Relaxed structures from a DFT study of an adlayer of SiCl on Si-terminated ZrSi2(021) (axes c < a < b)

They can include metastable forms and reference structures, such as a clean host or a free molecule. Learned potentials proposed many of the starting structures, and made any amorphous part.

A slab (Cl9Si45Zr18), relaxed in rev-vdW-DF2 with the first 30 atoms held:
72
Lattice="9.9472 0 0 -3.7619 9.2084 0 0 0 27.5" pbc="T T F"
Si 2.498 0.55 6
Si 4.559 3.619 6
Si 6.621 6.689 6
Si 7.399 1.712 6.352
Si -0.487 4.781 6.352
Si 1.575 7.851 6.352
Zr 9.669 0.187 7.045
Zr 1.783 3.256 7.045
Zr 3.845 6.326 7.045
Zr 4.782 1.242 7.301
Zr 6.844 4.311 7.301
Zr -1.041 7.381 7.301
Si -0.833 2.787 7.993
Si 1.229 5.856 7.993
Si 3.291 8.926 7.993
Si 2.007 0.879 8.345
Si 4.068 3.949 8.345
Si 6.13 7.018 8.345
Si 5.917 2.707 9.291
Si -1.969 5.777 9.291
Si 0.093 8.846 9.291
Si 8.756 0.8 9.642
Si 0.871 3.869 9.642
Si 2.932 6.939 9.642
Zr 3.141 2.345 10.335
Zr 5.202 5.414 10.335
Zr -2.683 8.484 10.335
Zr 6.14 0.33 10.591
Zr 8.202 3.4 10.591
Zr 0.316 6.469 10.591
Si 0.504 1.888 11.287
Si 2.567 4.961 11.281
Si 4.621 8.021 11.275
Si 5.442 3.003 11.595
Si -2.432 6.097 11.586
Si -0.358 9.156 11.607
Si 1.497 7.898 12.539
Si 7.293 1.83 12.643
Si -0.627 4.844 12.632
Si 2.25 3.001 12.949
Si 4.281 6.041 13.003
Si -3.64 9.063 12.958
Zr 6.569 4.496 13.485
Zr -1.288 7.557 13.545
Zr 4.519 1.415 13.575
Zr 1.649 5.57 13.89
Zr 3.701 8.659 13.877
Zr -0.328 2.489 14.033
Si 1.89 0.904 14.257
Si 4.031 3.991 14.489
Si 6.078 7.05 14.456
Si 1.075 8.21 14.872
Si -1.091 5.314 15.03
Si 6.753 1.987 15.052
Si 6.964 4.159 16.004
Si -0.952 8.441 16.135
Si 8.703 0.977 16.171
Si 3.677 1.431 16.211
Si 0.637 4.165 16.21
Si 2.792 7.155 16.166
Si 1.327 1.913 16.395
Si 2.955 4.795 16.36
Si 5.1 7.86 16.369
Cl -1.425 7.418 17.865
Cl 4.668 1.733 18.009
Cl 6.636 4.52 17.97
Cl 1.957 7.727 17.994
Cl 7.909 1.438 18.051
Cl 0.011 4.509 18.165
Cl 1.119 1.317 18.393
Cl 3.293 4.624 18.392
Cl 5.285 7.467 18.401

A slab (Cl9Si45Zr18), relaxed in rev-vdW-DF2 with the first 30 atoms held:
72
Lattice="9.9472 0 0 -3.7619 9.2084 0 0 0 27.5" pbc="T T F"
Si 2.498 0.55 6
Si 4.559 3.619 6
Si 6.621 6.689 6
Si 7.399 1.712 6.352
Si -0.487 4.781 6.352
Si 1.575 7.851 6.352
Zr 9.669 0.187 7.045
Zr 1.783 3.256 7.045
Zr 3.845 6.326 7.045
Zr 4.782 1.242 7.301
Zr 6.844 4.311 7.301
Zr -1.041 7.381 7.301
Si -0.833 2.787 7.993
Si 1.229 5.856 7.993
Si 3.291 8.926 7.993
Si 2.007 0.879 8.345
Si 4.068 3.949 8.345
Si 6.13 7.018 8.345
Si 5.917 2.707 9.291
Si -1.969 5.777 9.291
Si 0.093 8.846 9.291
Si 8.756 0.8 9.642
Si 0.871 3.869 9.642
Si 2.932 6.939 9.642
Zr 3.141 2.345 10.335
Zr 5.202 5.414 10.335
Zr -2.683 8.484 10.335
Zr 6.14 0.33 10.591
Zr 8.202 3.4 10.591
Zr 0.316 6.469 10.591
Si 0.505 1.881 11.28
Si 2.568 4.974 11.268
Si 4.626 8.024 11.3
Si 5.439 3.013 11.595
Si -2.432 6.097 11.591
Si -0.395 9.169 11.617
Si 7.286 1.806 12.644
Si 1.449 7.949 12.621
Si -0.651 4.859 12.656
Si 2.261 2.996 12.943
Si 4.278 6.026 12.975
Si -3.605 9.068 12.988
Zr 6.593 4.472 13.504
Zr 4.524 1.415 13.556
Zr -1.297 7.549 13.565
Zr 1.665 5.597 13.881
Zr 3.699 8.62 13.919
Zr -0.363 2.468 13.976
Si 1.893 1.012 14.366
Si 4.031 3.989 14.407
Si 6.111 7.015 14.493
Si 0.924 8.232 15.032
Si 6.75 1.966 15.053
Si -0.791 5.153 15.057
Si 7.204 4.177 15.995
Si 8.777 1.002 16.126
Si -1.746 8.08 16.149
Si 4.041 1.081 16.242
Si 2.611 6.952 16.182
Si 2.739 4.383 16.262
Si 4.957 7.787 16.32
Si 0.9 2.848 16.399
Si 1.907 0.914 17.274
Cl -1.25 6.86 17.77
Cl 5.27 1.392 17.888
Cl 6.911 4.208 17.998
Cl 0.255 3.919 18.134
Cl 3.626 4.395 18.13
Cl 2.011 7.328 18.137
Cl 8.39 1.253 18.168
Cl 5.387 7.303 18.275
Cl 2.056 0.751 19.335

A slab (Cl9Si45Zr18), relaxed in rev-vdW-DF2 with the first 30 atoms held:
72
Lattice="9.9472 0 0 -3.7619 9.2084 0 0 0 27.5" pbc="T T F"
Si 2.498 0.55 6
Si 4.559 3.619 6
Si 6.621 6.689 6
Si 7.399 1.712 6.352
Si -0.487 4.781 6.352
Si 1.575 7.851 6.352
Zr 9.669 0.187 7.045
Zr 1.783 3.256 7.045
Zr 3.845 6.326 7.045
Zr 4.782 1.242 7.301
Zr 6.844 4.311 7.301
Zr -1.041 7.381 7.301
Si -0.833 2.787 7.993
Si 1.229 5.856 7.993
Si 3.291 8.926 7.993
Si 2.007 0.879 8.345
Si 4.068 3.949 8.345
Si 6.13 7.018 8.345
Si 5.917 2.707 9.291
Si -1.969 5.777 9.291
Si 0.093 8.846 9.291
Si 8.756 0.8 9.642
Si 0.871 3.869 9.642
Si 2.932 6.939 9.642
Zr 3.141 2.345 10.335
Zr 5.202 5.414 10.335
Zr -2.683 8.484 10.335
Zr 6.14 0.33 10.591
Zr 8.202 3.4 10.591
Zr 0.316 6.469 10.591
Si 0.507 1.887 11.287
Si 2.566 4.953 11.281
Si 4.633 8.029 11.281
Si 5.435 3.011 11.587
Si -2.432 6.107 11.587
Si -0.353 9.146 11.611
Si 1.506 7.897 12.538
Si 7.274 1.815 12.611
Si -0.629 4.858 12.611
Si 2.236 2.987 12.973
Si 4.28 6.034 13.003
Si -3.62 9.079 12.973
Zr 6.562 4.501 13.467
Zr 4.53 1.401 13.588
Zr -1.283 7.554 13.588
Zr -0.407 2.5 13.906
Zr 1.648 5.554 13.872
Zr 3.728 8.652 13.872
Si 1.927 0.933 14.403
Si 4.027 3.986 14.465
Si 6.08 7.043 14.465
Si 1.103 8.168 14.876
Si 6.76 2.057 15.013
Si -1.048 5.241 15.013
Si 7.05 4.173 16.005
Si 4.007 0.937 16.179
Si 8.579 0.867 16.173
Si 0.742 4.008 16.173
Si 2.802 7.027 16.164
Si -1.052 8.213 16.179
Si 0.858 1.651 16.338
Si 2.991 4.659 16.404
Si 5.065 7.748 16.403
Cl 4.662 1.642 17.987
Cl 6.598 4.477 17.964
Cl -1.455 7.34 17.988
Cl 1.94 7.606 17.987
Cl 7.893 1.372 18.085
Cl 0.015 4.451 18.086
Cl 1.288 1.361 18.349
Cl 3.342 4.563 18.455
Cl 5.288 7.459 18.453
